Relaxed point defects in GaIn3Ge4Na4Se16 (P-4)

Each is one defect in a periodic cell, named by the atoms that it adds and removes. Nearby atoms may have rearranged, and its site needn't be the most stable one. Unless it was free, the lattice is the bulk crystal's, which may come from another functional.

Na in place of one Se atom (Ga2Ge8In6Na9Se31, charge +2, atomic moments summing to 0.6 μB), loosely relaxed in r2SCAN+rVV10:
56
Lattice="0 9.1465 -9.128 9.1465 0 -9.128 -9.1465 0 -9.128" pbc="T T T"
Ga 0.03 9.032 -27.163
Se -0.855 6.501 -23.135
Se 2.298 8.728 -22
Ge 2.372 6.805 -20.615
Na -2.191 7.204 -20.371
Se 0.434 6.895 -19.258
Se 4.312 6.949 -19.289
Se -4.818 7.174 -19.15
Se -0.363 2.162 -18.912
Ga 0.096 9.14 -18.37
In -4.462 4.782 -18.149
Se -2.109 8.635 -17.467
Se 2.222 4.14 -17.394
Se -2.05 4.73 -17.215
Se 7.047 8.888 -16.922
Na 2.13 6.9 -16.598
Ge 2.357 2.252 -15.993
Ge -2.072 6.763 -16.01
Ge 6.755 6.812 -15.828
Na -2.169 2.305 -15.477
Na -7.102 6.742 -15.369
Se 4.54 2.232 -15.056
Se 4.554 6.972 -14.982
Se -5.002 2.441 -14.746
Se -4.068 6.739 -14.738
Se -0.127 6.989 -14.704
Se 0.583 2.226 -14.457
In -4.422 9.12 -13.782
In 0.069 4.643 -13.642
Na 4.808 4.615 -13.461
Se -2.265 0.384 -12.892
Se -2.365 4.258 -12.737
Se -6.794 4.722 -12.652
Se 2.074 8.887 -12.585
Se 2.241 4.872 -12.262
Ge -2.267 2.267 -11.475
Ge 7.26 2.291 -11.547
Na -2.198 6.869 -11.415
Na 2.344 2.018 -11.199
Ge 2.3 6.99 -11.205
Se 5.102 3.101 -11.076
Na -6.838 2.181 -10.908
Se -0.303 2.207 -10.157
Se -4.125 2.137 -10.041
Se 0.302 6.9 -9.93
In -4.506 4.565 -9.178
Se 2.333 0.467 -8.399
Se 2.242 4.386 -8.203
Se -2.151 4.976 -8.133
Se -6.9 0.186 -8.011
Na -2.121 2.194 -7.527
Ge 2.233 2.373 -6.972
Se 0.23 2.005 -5.754
In 4.398 0.097 -4.537
In -0.099 4.073 -4.228
Se -2.001 0.334 -3.695

Na in place of one Ga atom (GaGe8In6Na9Se32, charge -2), relaxed in r2SCAN+rVV10:
56
Lattice="0 9.1465 -9.128 9.1465 0 -9.128 -9.1465 0 -9.128" pbc="T T T"
Na -0.002 9.141 -27.357
Se -0.276 6.952 -23.887
Se 2.173 8.765 -21.882
Na -2.292 6.81 -20.794
Ge 2.225 6.842 -20.518
Se -4.819 6.932 -19.324
Se 0.218 6.933 -19.252
Se 4.171 6.974 -19.201
Se -0.499 2.591 -19.083
Se 6.539 8.655 -17.404
Se -2.169 4.965 -17.315
Se -2.216 8.926 -17.289
Se 2.212 4.317 -17.203
Na -2.226 2.166 -16.438
Na -6.924 6.972 -16.433
Ge 2.318 2.264 -15.998
Ge -2.298 6.922 -16.017
Ge 6.827 6.877 -15.998
Na 2.338 6.853 -15.762
Se 0.274 2.192 -14.761
Se -4.815 2.317 -14.836
Se -4.334 6.823 -14.833
Se -0.369 6.983 -14.66
Se 4.168 2.423 -14.507
Se 4.975 6.719 -14.511
In -4.592 0.013 -13.664
In -0.021 4.574 -13.73
In -4.558 9.128 -13.664
Se 6.735 4.156 -12.867
Se 2.413 4.987 -12.869
Se -2.177 0.375 -12.755
Se -2.332 4.346 -12.566
Se -6.817 4.798 -12.561
Se 2.18 8.881 -12.616
Na 2.293 2.331 -11.668
Ge -2.227 2.303 -11.394
Ge 6.882 2.304 -11.379
Ge 2.263 6.839 -11.38
Na -6.986 2.221 -10.916
Na -2.166 6.918 -10.92
Se 4.818 2.21 -10.194
Se -4.172 2.165 -10.077
Se -0.22 2.211 -10.13
Se 0.497 6.544 -9.958
Ga -0.002 0 -9.141
In -4.574 4.568 -9.124
In 4.573 4.571 -9.149
Se -6.542 0.483 -8.273
Se 2.212 0.222 -8.163
Se 2.168 4.178 -8.189
Se -2.216 4.823 -8.074
Ge 2.295 2.223 -6.888
Na -2.337 2.292 -6.619
Se 0.371 2.159 -5.524
In 0.021 4.57 -4.602
Se -2.181 0.263 -3.489

Na in place of one Ga atom (GaGe8In6Na9Se32, charge -1, atomic moments summing to 0.6 μB), relaxed in r2SCAN+rVV10:
56
Lattice="0 9.1465 -9.128 9.1465 0 -9.128 -9.1465 0 -9.128" pbc="T T T"
Na -0.001 9.142 -27.345
Se -0.292 6.969 -23.874
Se 2.178 8.747 -21.902
Na -2.27 6.85 -20.796
Ge 2.228 6.836 -20.519
Se -4.798 6.944 -19.315
Se 0.228 6.928 -19.247
Se 4.185 6.972 -19.218
Se -0.532 2.597 -19.054
Se 6.549 8.628 -17.424
Se -2.169 4.935 -17.307
Se -2.217 8.908 -17.304
Se 2.21 4.328 -17.203
Na -2.253 2.148 -16.378
Na -6.898 6.994 -16.373
Ge 2.317 2.29 -15.991
Ge 6.826 6.846 -15.989
Ge -2.282 6.915 -16.025
Na 2.311 6.872 -15.783
Se -4.838 2.335 -14.83
Se -4.308 6.809 -14.826
Se 0.289 2.17 -14.746
Se -0.364 6.98 -14.654
Se 4.194 2.401 -14.533
Se 4.946 6.741 -14.535
In -0.026 4.566 -13.74
In -4.607 0.036 -13.648
In -4.542 9.108 -13.646
Se -2.181 0.393 -12.776
Se 6.735 4.182 -12.838
Se 2.411 4.961 -12.838
Se -2.338 4.342 -12.579
Se -6.811 4.8 -12.572
Se 2.153 8.873 -12.614
Na 2.269 2.291 -11.67
Ge -2.229 2.306 -11.395
Ge 6.843 2.306 -11.38
Ge 2.302 6.839 -11.383
Na -6.994 2.259 -10.953
Na -2.156 6.881 -10.958
Se 4.797 2.197 -10.185
Se -4.184 2.168 -10.092
Se -0.228 2.218 -10.123
Se 0.53 6.542 -9.932
Ga -0.002 0.001 -9.152
In 4.572 4.571 -9.151
In -4.574 4.569 -9.132
Se -6.55 0.508 -8.296
Se 2.213 0.239 -8.178
Se 2.166 4.21 -8.179
Se -2.212 4.809 -8.072
Ge 2.281 2.23 -6.897
Na -2.314 2.27 -6.64
Se 0.366 2.162 -5.522
In 0.026 4.576 -4.608
Se -2.155 0.272 -3.485

Na in place of one Ge atom (Ga2Ge7In6Na9Se32, charge -3), relaxed in r2SCAN+rVV10:
56
Lattice="0 9.1465 -9.128 9.1465 0 -9.128 -9.1465 0 -9.128" pbc="T T T"
Se -0.328 6.931 -23.62
In 0.096 4.541 -22.648
Se 2.345 8.623 -22.135
Ge 2.428 6.88 -20.567
Na -2.3 6.909 -20.346
Se 0.385 7.053 -19.352
Se 4.36 7.17 -19.265
Se -4.953 6.91 -19.233
Se -0.524 2.06 -18.986
In 4.541 4.745 -18.166
Se 2.143 4.474 -17.587
Se -2.165 4.839 -17.461
Se -2.169 8.796 -17.504
Se 6.902 8.754 -17.189
Ge -2.204 6.823 -16.174
Na 2.243 6.788 -16.056
Na -2.089 2.243 -16.021
Na 2.257 2.351 -15.964
Na -6.892 6.951 -15.944
Ge 6.873 6.833 -15.835
Se -4.166 6.796 -14.89
Se -4.878 2.312 -14.833
Se -0.346 6.935 -14.751
Se 4.845 6.76 -14.602
Se 4.526 2.448 -14.527
Se 0.139 2.173 -14.334
In -0.168 4.543 -13.698
Se 2.279 5.121 -12.822
Se -2.349 0.301 -12.621
Se -2.564 4.303 -12.58
Se -6.675 4.752 -12.502
Se 2.092 9.027 -12.519
Se 6.911 4.255 -12.446
Na 2.324 2.269 -12.249
Ge 6.818 2.145 -11.366
Ge -2.289 2.305 -11.359
Na -2.312 6.89 -11.447
Ge 2.182 6.958 -11.366
Na -6.887 2.282 -10.541
Se 4.702 2.096 -10.281
Se -0.178 2.283 -10.247
Se 0.185 6.73 -10.139
Se -4.079 2.252 -9.842
Ga 0.066 0.091 -9.284
In 4.537 4.477 -9.269
Ga -0.008 8.919 -9.042
Se -6.996 0.128 -8.339
Se 2.195 0.318 -8.158
Se 2.19 4.3 -8.132
Se -2.178 4.929 -8.075
Na -2.341 2.257 -7.013
Ge 2.231 2.309 -6.888
Se 0.279 2.231 -5.578
In -4.367 0.067 -4.758
In 4.433 0.014 -4.479
Se -2.01 0.243 -3.581

Na in place of one Ge atom (Ga2Ge7In6Na9Se32, charge -2, atomic moments summing to 0.6 μB), relaxed in r2SCAN+rVV10:
56
Lattice="0 9.1465 -9.128 9.1465 0 -9.128 -9.1465 0 -9.128" pbc="T T T"
Se -0.35 6.928 -23.584
In 0.07 4.522 -22.652
Se 2.351 8.646 -22.148
Ge 2.432 6.885 -20.593
Na -2.298 6.897 -20.37
Se 0.403 7.03 -19.362
Se 4.364 7.161 -19.289
Se -4.972 6.945 -19.244
Se -0.508 2.063 -18.973
In 4.562 4.762 -18.172
Se 2.156 4.516 -17.519
Se -2.161 4.858 -17.493
Se -2.165 8.79 -17.52
Se 6.885 8.746 -17.18
Ge -2.201 6.826 -16.184
Na -2.187 2.271 -16.101
Na 2.271 6.844 -15.989
Na 2.284 2.365 -15.946
Ge 6.87 6.83 -15.82
Na -6.915 6.88 -15.842
Se -4.157 6.79 -14.892
Se -4.883 2.332 -14.826
Se -0.349 6.933 -14.755
Se 4.597 2.447 -14.592
Se 4.854 6.757 -14.576
Se 0.08 2.153 -14.429
In -0.169 4.543 -13.72
Se 2.271 5.091 -12.824
Se -2.322 0.316 -12.612
Se -2.545 4.286 -12.59
Se 6.873 4.226 -12.458
Se -6.688 4.753 -12.513
Se 2.103 9.025 -12.542
Na 2.317 2.261 -12.189
Na -2.3 6.874 -11.466
Ge 2.178 6.957 -11.393
Ge 6.814 2.139 -11.338
Ge -2.289 2.308 -11.339
Na -6.887 2.278 -10.568
Se 4.703 2.109 -10.251
Se -0.175 2.274 -10.24
Se 0.194 6.754 -10.143
Se -4.096 2.265 -9.839
Ga 0.077 0.071 -9.275
In 4.523 4.508 -9.249
Ga -0.043 8.921 -9.031
Se -7.025 0.083 -8.237
Se 2.208 0.319 -8.165
Se 2.173 4.306 -8.132
Se -2.167 4.942 -8.076
Na -2.256 2.25 -7.088
Ge 2.229 2.31 -6.89
Se 0.28 2.214 -5.575
In -4.355 0.052 -4.762
In 4.458 0.029 -4.492
Se -2.023 0.248 -3.563

Ga in place of one Se atom (Ga3Ge8In6Na8Se31, charge +1), loosely relaxed in r2SCAN+rVV10:
56
Lattice="0 9.1465 -9.128 9.1465 0 -9.128 -9.1465 0 -9.128" pbc="T T T"
Se -0.249 6.954 -23.692
In -4.574 9.057 -22.655
Se 2.222 8.788 -22.029
Ge 2.435 6.885 -20.655
Na -2.351 6.923 -20.195
Se 0.423 6.801 -19.395
Se 4.366 7.086 -19.31
Se -0.567 2.351 -19.234
Se -5.007 6.89 -18.963
Ga 0.065 8.954 -18.365
In 4.595 4.697 -18.309
Se -2.167 8.605 -17.497
Se 2.181 4.503 -17.292
Se -2.18 4.743 -17.235
Se 6.829 8.898 -17.154
Na -6.822 7.242 -16.333
Ge 2.272 2.493 -16.085
Ge -2.259 6.755 -16.017
Ge 6.971 6.87 -15.959
Na -2.232 2.256 -15.636
Na 2.276 6.845 -15.544
Se 4.415 2.332 -15.002
Se -4.295 6.785 -14.845
Se -5.024 2.213 -14.665
Se 0.499 2.252 -14.553
In -8.259 4.657 -14.466
Se 5.05 6.632 -14.538
Se -0.441 7.004 -14.525
Ga 6.404 4.042 -13.949
In -0.012 4.613 -13.601
Se -6.411 4.832 -12.667
Se -2.17 0.251 -12.649
Se -2.385 4.158 -12.647
Se 2.187 8.833 -12.57
Se 2.322 4.96 -12.507
Na -2.209 6.944 -11.609
Na 2.243 2.195 -11.54
Ge 6.548 2.633 -11.463
Ge -2.262 2.209 -11.324
Ge 2.203 6.918 -11.195
Na -7.027 2.332 -11.148
Se -0.264 2.108 -10.031
Se 4.669 2.12 -9.98
Se -4.215 2.209 -9.996
Se 0.221 7.021 -9.905
Ga 8.955 0.191 -9.165
In 4.476 4.444 -8.921
Se -7.033 0.615 -8.384
Se -2.142 4.94 -8.18
Se 2.206 0.1 -8.134
Se 2.015 4.151 -7.865
Na -2.152 2.129 -7.455
Ge 2.116 1.998 -6.768
Se 0.148 2.17 -5.423
In -4.498 0.002 -4.636
Se -2.29 0.502 -3.498

Ga in place of one Se atom (Ga3Ge8In6Na8Se31, charge +3), loosely relaxed in r2SCAN+rVV10:
56
Lattice="0 9.1465 -9.128 9.1465 0 -9.128 -9.1465 0 -9.128" pbc="T T T"
Se -0.296 6.975 -23.651
In -4.667 9.124 -22.583
Se 2.238 8.78 -21.982
Ge 2.441 6.839 -20.653
Na -2.324 6.896 -20.267
Se 0.445 6.787 -19.385
Se 4.368 7.021 -19.289
Se -0.579 2.282 -19.016
Se -4.991 7.117 -18.944
Ga 0.112 8.951 -18.378
In 4.568 4.648 -18.282
Ga -0.07 0.042 -18.101
In -4.614 4.712 -17.978
Se -2.122 8.544 -17.507
Se 2.132 4.424 -17.303
Se -2.171 4.665 -17.138
Se 6.872 8.976 -17.108
Na -6.821 7.17 -16.263
Ge 2.286 2.466 -16.035
Ge -2.199 6.735 -15.992
Ge 6.9 6.957 -15.89
Na 2.234 6.902 -15.755
Na -2.202 2.242 -15.35
Se 4.466 2.299 -15.034
Se -4.245 6.751 -14.829
Se -5.023 2.24 -14.692
Se 4.923 6.722 -14.576
Se 0.565 2.246 -14.46
In -8.305 4.67 -14.457
Se -0.388 7.005 -14.511
Ga 6.203 4.232 -14.081
In -4.552 9.116 -13.829
In 0.024 4.624 -13.542
Se -2.225 0.255 -12.657
Se -2.382 4.127 -12.673
Se -6.417 4.807 -12.697
Se 2.353 5.016 -12.461
Se 2.088 8.871 -12.534
Na 2.087 2.162 -11.553
Na -2.217 6.758 -11.524
Ge -2.266 2.199 -11.318
Na -6.969 2.339 -11.127
Ge 2.203 6.969 -11.146
Ge 6.62 1.802 -10.982
Se 4.78 3.147 -11.043
Se -0.292 2.114 -10.002
Se -4.208 2.188 -9.979
Se 0.212 6.951 -9.846
Se 2.315 0.184 -8.275
Se -6.953 0.563 -8.305
Se 2.097 4.163 -7.962
Se -2.239 4.924 -7.95
Na -2.138 2.066 -7.543
Ge 2.166 2.021 -6.84
Se 0.166 2.185 -5.551
Se -2.214 0.287 -3.524

Ga in place of one Se atom (Ga3Ge8In6Na8Se31, charge -1), loosely relaxed in r2SCAN+rVV10:
56
Lattice="0 9.1465 -9.128 9.1465 0 -9.128 -9.1465 0 -9.128" pbc="T T T"
Se -0.253 7.073 -23.967
In -0.111 4.79 -22.716
Ge 2.373 7.116 -20.451
Na -2.36 6.822 -20.014
Se -0.068 2.252 -19.46
Se 4.437 6.989 -19.285
Se 0.426 6.986 -19.104
Se -5.04 6.872 -18.995
Ga -0.09 9.144 -18.135
Se -2.224 4.908 -17.393
Se 7.04 9.027 -17.374
Se 2.17 4.347 -17.306
Se -2.281 8.803 -17.202
Na -6.793 6.797 -16.303
Ge 6.945 6.942 -16.153
Ge 2.261 2.325 -16.085
Ge -2.32 6.758 -15.979
Na -2.206 2.47 -15.892
Na 2.162 6.874 -15.824
Se 4.263 2.427 -14.856
Se 4.941 6.825 -14.938
Se -4.889 2.375 -14.754
Se 0.362 2.128 -14.702
Se -4.325 6.767 -14.699
Se -0.424 6.86 -14.533
In 4.63 9.119 -13.774
In 0.066 4.462 -13.639
Se 2.246 8.689 -12.851
Se -2.344 4.084 -12.688
Se -6.815 5.221 -12.72
Se -2.194 0.161 -12.629
Se 2.359 0.032 -12.457
Se 6.753 4.34 -12.5
Se 2.402 4.803 -12.547
Na -6.803 2.356 -11.95
Na -2.23 6.923 -11.901
Ge -2.398 2.131 -11.359
Ge 2.311 6.86 -11.347
Ge 6.818 2.2 -11.239
Na 2.122 2.464 -10.765
Se -4.443 2.155 -10.197
Se 0.234 7.009 -10.204
Ga 4.853 0.902 -9.875
Se -0.544 2.216 -9.889
In 4.55 4.129 -9.559
Ga -9.01 0.123 -9.324
In -4.561 4.552 -9.146
Se -2.125 4.917 -8.251
Se -6.86 0.339 -8.231
Se 2.01 4.206 -8.207
Se 2.089 0.33 -8.001
Ge 2.178 2.391 -6.804
Na -2.124 2.293 -6.683
Se 0.403 2.326 -5.264
In -4.525 0.07 -4.67
Se -2.119 0.458 -3.859

Ga in place of one Na atom (Ga3Ge8In6Na7Se32, charge +2), relaxed in r2SCAN+rVV10:
56
Lattice="0 9.1465 -9.128 9.1465 0 -9.128 -9.1465 0 -9.128" pbc="T T T"
Se -0.297 6.952 -23.782
In 0.009 4.616 -22.697
Na -2.278 6.885 -20.559
Ge 2.316 7.071 -20.394
Se -0.583 2.217 -19.197
Se 0.317 7.008 -19.158
Se -4.862 6.9 -19.144
Se 4.283 7.087 -19.108
In -4.589 4.553 -18.067
Se 2.152 4.24 -17.534
Se -2.138 4.843 -17.267
Se 6.911 8.79 -17.323
Se -2.208 8.895 -17.288
Ge 2.228 2.32 -16.181
Na 2.328 6.818 -16.207
Na -6.955 6.932 -16.238
Ge 6.922 6.816 -16.007
Ge -2.222 6.868 -16.014
Na -2.294 2.198 -15.883
Se 4.211 2.426 -14.907
Se 0.347 2.162 -14.775
Se 4.915 6.736 -14.763
Se -4.287 6.79 -14.819
Se -0.251 6.966 -14.689
Se -4.916 2.358 -14.603
In 0.003 4.541 -13.817
In 4.594 9.083 -13.693
Se -2.097 0.313 -12.826
Se 6.679 4.239 -12.715
Se -2.324 4.272 -12.71
Se 2.2 8.556 -12.746
Se 2.206 0.023 -12.59
Se -6.731 5.158 -12.638
Se 2.332 4.557 -12.496
Ge 6.679 2.222 -11.502
Ge -2.166 2.262 -11.516
Na -6.893 2.216 -11.308
Ga 2.272 2.259 -11.316
Ge 2.31 6.734 -11.26
Na -2.277 6.895 -11.327
Se -0.049 2.219 -10.183
Se 4.576 2.166 -10.165
Se -4.033 2.144 -10.09
Se 0.313 6.843 -10
In -4.521 4.58 -9.196
Ga -0.06 9.132 -9.188
Ga 0.038 0.023 -9.018
Se -6.944 0.382 -8.405
Se -2.14 4.849 -8.178
Se 2.234 0.354 -8.08
Se 2.131 4.231 -8.071
Na -2.189 2.325 -6.673
Ge 2.24 2.297 -6.725
Se 0.379 2.183 -5.297
In -4.617 0.056 -4.786
Se -2.29 0.291 -3.68

Ga in place of one In atom (Ga3Ge8In5Na8Se32, charge -2), loosely relaxed in r2SCAN+rVV10:
56
Lattice="0 9.1465 -9.128 9.1465 0 -9.128 -9.1465 0 -9.128" pbc="T T T"
Se -0.164 7.012 -23.898
In -0.001 4.638 -22.86
Se 2.223 8.81 -21.922
Ge 2.366 6.89 -20.568
Na -2.288 6.89 -20.225
Se 4.387 6.991 -19.365
Se -0.454 2.273 -19.273
Se 0.421 6.907 -19.223
Se -4.752 7.037 -18.882
In 4.554 4.676 -18.18
Ga 0.153 9.054 -18.152
Se -2.066 4.744 -17.312
Se 2.138 4.433 -17.242
Se -2.052 8.694 -17.238
Se 6.726 9.021 -17.117
Na -6.908 6.913 -16.653
Ge 2.22 2.384 -16.052
Ge -2.281 6.677 -15.993
Ge 6.929 6.984 -15.944
Na -2.329 2.374 -15.712
Na 2.24 6.825 -15.341
Se 4.284 2.308 -14.892
Se -4.37 6.684 -14.876
Se 0.289 2.159 -14.716
Se -4.95 2.49 -14.689
Se 5.02 6.827 -14.567
Se -0.484 6.641 -14.466
In -4.583 9.078 -13.899
Ga 0.067 4.362 -13.701
In -4.639 0.091 -13.638
Se 2.279 4.723 -13.1
Se -2.224 0.266 -12.651
Se 6.756 4.333 -12.692
Se 2.158 8.966 -12.748
Se -2.128 4.112 -12.614
Se -6.797 4.832 -12.59
Na 2.214 2.331 -11.595
Na -2.118 6.871 -11.647
Ge 6.785 2.271 -11.524
Ge -2.203 2.17 -11.281
Ge 2.265 6.82 -11.341
Na -6.871 2.182 -11.126
Se 4.811 2.171 -10.246
Se -4.171 2.228 -9.961
Se -0.236 2.138 -9.946
Se 0.101 7.078 -9.885
In 4.65 4.57 -9.207
Ga 8.896 0.098 -9.095
Se -7.066 0.521 -8.363
Se 2.211 4.121 -8.306
Se -2.207 4.998 -8.11
Se 2.314 0.177 -8.002
Na -2.268 2.268 -7.162
Ge 2.244 2.263 -6.865
Se 0.234 2.264 -5.626
Se -2.21 0.355 -3.778

Ge in place of one Se atom (Ga2Ge9In6Na8Se31, charge -2), loosely relaxed in r2SCAN+rVV10:
56
Lattice="0 9.1465 -9.128 9.1465 0 -9.128 -9.1465 0 -9.128" pbc="T T T"
Se -0.328 6.934 -23.835
Se 2.396 8.983 -21.934
Ge 2.325 7 -20.628
Na -2.385 7.037 -20.344
Se 0.321 7.04 -19.349
Se -4.996 7.032 -19.167
Se 4.162 6.975 -19.153
Se -0.298 2.153 -19.02
In 4.458 4.536 -18.204
Ga -9.104 9.06 -18.163
Se -2.161 4.979 -17.46
Se -2.229 8.866 -17.386
Se 6.9 8.743 -17.348
Se 2.163 4.08 -17.213
Na -2.21 2.308 -16.333
Na 2.229 6.78 -16.28
Na -6.872 6.715 -16.078
Ge -2.26 6.879 -16.074
Ge 6.881 6.823 -16.002
Ge 2.497 2.117 -15.708
Se -4.846 2.332 -14.885
Se 4.857 6.732 -14.765
Se -0.292 6.908 -14.767
Se -4.241 7.051 -14.824
Se 0.225 2.177 -14.724
Se 4.992 2.914 -14.122
In 4.507 9.135 -13.79
In -0.031 4.51 -13.749
In 4.869 0.301 -13.643
In 8.815 4.621 -13.446
Se -2.262 0.308 -12.776
Se 2.13 8.845 -12.78
Se -2.427 4.286 -12.677
Se -6.904 5.001 -12.74
Se 2.323 4.898 -12.63
Ge 6.379 4.099 -12.389
Ge -2.379 2.264 -11.463
Na -6.983 2.335 -11.413
Ge 2.239 6.923 -11.407
Ge 6.913 2.025 -11.25
Na 2.335 2.256 -11.132
Na -2.371 6.721 -11.092
Se -4.332 2.166 -10.151
Se -0.403 2.273 -10.135
Se 0.284 6.881 -10.108
Se 4.959 1.885 -9.845
In 4.727 4.488 -9.656
Ga -0.038 0.063 -9.204
Se 2.302 4.218 -8.39
Se -2.221 4.899 -8.262
Se 2.131 0.342 -8.206
Se -6.968 0.175 -8.083
Na -2.078 2.324 -6.985
Ge 2.251 2.368 -6.948
Se 0.392 2.307 -5.496
Se -1.982 0.034 -3.359

Ge in place of one Se atom (Ga2Ge9In6Na8Se31, charge -1, atomic moments summing to 0.4 μB), relaxed in r2SCAN+rVV10:
56
Lattice="0 9.1465 -9.128 9.1465 0 -9.128 -9.1465 0 -9.128" pbc="T T T"
Se -0.358 6.977 -23.776
In -0.275 4.603 -22.51
Se 2.262 8.909 -21.846
Na -2.238 6.974 -20.787
Ge 2.271 6.942 -20.552
Se -4.765 6.962 -19.255
Se 0.27 6.965 -19.265
Se -0.253 2.172 -19.204
Se 4.163 6.97 -19.141
Se 6.985 8.779 -17.415
Se 2.16 4.211 -17.257
Se -2.114 4.876 -17.311
Se -2.247 8.817 -17.311
Na 2.262 6.908 -16.243
Na -2.227 2.225 -16.123
Ge -2.203 6.83 -16.012
Ge 6.93 6.863 -16.041
Ge 2.297 2.265 -15.929
Na -6.909 6.801 -15.848
Se 4.873 6.818 -14.866
Se -4.912 2.401 -14.818
Se -4.206 6.751 -14.778
Se 4.34 2.37 -14.711
Se -0.243 6.95 -14.706
Se 0.335 2.208 -14.617
In -4.464 9.113 -13.687
In 0.022 4.599 -13.631
Se -2.211 0.435 -12.858
Se -6.843 5.018 -12.762
Se 2.212 8.769 -12.778
Ge 6.337 4.181 -12.725
Se -2.374 4.355 -12.597
Se 2.383 4.828 -12.555
Na -6.951 2.317 -11.686
Ge 6.858 2.205 -11.384
Ge -2.368 2.306 -11.432
Ge 2.393 6.876 -11.38
Na 2.34 2.218 -11.06
Na -2.243 6.824 -10.924
Se -4.363 2.16 -10.181
Se -0.423 2.231 -10.078
Se 0.472 6.929 -10.011
Se 4.986 2.046 -9.858
Ga -0.069 0.013 -9.156
In 4.63 4.527 -9.176
Ga -9.027 0.013 -9.11
In -4.625 4.535 -9.141
Se 2.15 0.395 -8.26
Se -2.184 4.899 -8.252
Se 2.177 4.307 -8.221
Se -6.856 0.271 -8.067
Na -2.15 2.292 -6.967
Ge 2.194 2.357 -6.894
Se 0.349 2.256 -5.465
In 4.549 0.029 -4.698
Se -2.178 0.108 -3.401

Ge in place of one Se atom (Ga2Ge9In6Na8Se31, charge -3, atomic moments summing to 0.6 μB), loosely relaxed in r2SCAN+rVV10:
56
Lattice="0 9.1465 -9.128 9.1465 0 -9.128 -9.1465 0 -9.128" pbc="T T T"
Se -0.308 6.877 -23.781
In -0.278 4.602 -22.404
Se 2.416 8.993 -21.916
Ge 2.354 7.009 -20.615
Na -2.422 7.031 -20.321
Se 0.316 7.038 -19.371
Se -0.304 2.141 -19.065
Se 4.172 6.993 -19.11
Se -5.018 7.151 -19.125
In 4.458 4.54 -18.198
Ga -9.121 9.065 -18.168
Se -2.191 5.01 -17.544
Se -2.22 8.888 -17.367
Se 6.901 8.705 -17.32
Se 2.144 4.096 -17.244
Na -2.261 2.346 -16.443
Na 2.235 6.777 -16.278
Na -6.872 6.677 -16.125
Ge -2.245 6.856 -16.111
Ge 6.911 6.788 -15.962
Ge 2.423 2.151 -15.685
Se -4.826 2.325 -14.909
Se -4.23 7.012 -14.853
Se 4.856 6.735 -14.758
Se -0.285 6.918 -14.775
Se 0.134 2.235 -14.748
Se 4.962 2.871 -14.132
In 4.501 9.142 -13.796
In -0.037 4.547 -13.712
Se -2.271 0.306 -12.766
Se 2.111 8.84 -12.821
Se -6.789 5.02 -12.734
Se -2.435 4.315 -12.636
Se 2.317 4.9 -12.599
Ge 6.312 4.106 -12.404
Na -6.986 2.329 -11.452
Ge -2.381 2.268 -11.459
Ge 2.27 6.959 -11.388
Ge 6.851 2.011 -11.24
Na 2.394 2.243 -11.073
Na -2.37 6.771 -11.064
Se -4.34 2.172 -10.152
Se -0.392 2.266 -10.153
Se 0.287 6.896 -10.118
In 4.725 4.47 -9.905
Se 4.987 1.734 -9.787
Ga -0.04 0.056 -9.212
Se 2.338 4.192 -8.447
Se 2.118 0.324 -8.2
Se -2.222 4.865 -8.234
Se -7.012 0.191 -8.033
Ge 2.253 2.383 -6.965
Na -2.027 2.321 -6.91
Se 0.434 2.346 -5.446
In -4.266 0.253 -4.541
Se -1.962 0.047 -3.398

Ge in place of one Na atom (Ga2Ge9In6Na7Se32, charge +3), relaxed in r2SCAN+rVV10:
56
Lattice="0 9.1465 -9.128 9.1465 0 -9.128 -9.1465 0 -9.128" pbc="T T T"
Se -0.256 6.969 -23.842
In 0.048 4.639 -22.738
Na -2.291 6.899 -20.683
Ge 2.295 7.09 -20.391
Se -0.524 2.235 -19.197
Se 0.266 6.948 -19.175
Se -4.835 6.972 -19.14
Se 4.27 7.067 -19.109
In -4.377 4.622 -18.186
Ga -0.122 9.101 -18.206
Se 2.132 4.222 -17.557
Se 6.915 8.802 -17.338
Se -2.052 4.865 -17.15
Se -2.268 8.862 -17.183
Na -6.941 6.87 -16.399
Na 2.303 6.838 -16.315
Ge 2.22 2.326 -16.162
Ge 6.928 6.823 -16.033
Na -2.268 2.191 -15.887
Ge -2.226 6.864 -15.878
Se 4.197 2.448 -14.898
Se 0.348 2.14 -14.76
Se 4.907 6.726 -14.797
Se -4.926 2.355 -14.71
Se -4.334 6.812 -14.744
Se -0.213 6.93 -14.601
In 4.463 0.106 -13.824
In 0.037 4.481 -13.723
In 4.561 9.075 -13.745
Se -2.14 0.338 -12.903
Se 6.73 4.224 -12.775
Se -2.369 4.278 -12.734
Se 2.195 8.563 -12.749
Se -6.719 5.175 -12.645
Se 2.212 0.121 -12.374
Se 2.328 4.488 -12.288
Ge 6.806 2.214 -11.562
Ge -2.296 2.259 -11.571
Na -2.289 6.915 -11.374
Na -6.878 2.212 -11.25
Ge 2.32 6.737 -11.258
Ge 2.263 2.329 -10.604
Se -4.077 2.109 -10.061
Se -0.319 2.194 -10.089
Se 4.846 2.178 -10.072
Se 0.313 6.863 -10.012
In -4.533 4.573 -9.168
Ga -0.043 9.135 -9.178
Se -6.936 0.387 -8.389
Se 2.214 4.047 -8.434
Se 2.182 0.422 -8.334
Se -2.139 4.847 -8.19
Ge 2.245 2.267 -6.822
Na -2.23 2.335 -6.672
Se 0.379 2.211 -5.424
Se -2.261 0.296 -3.747
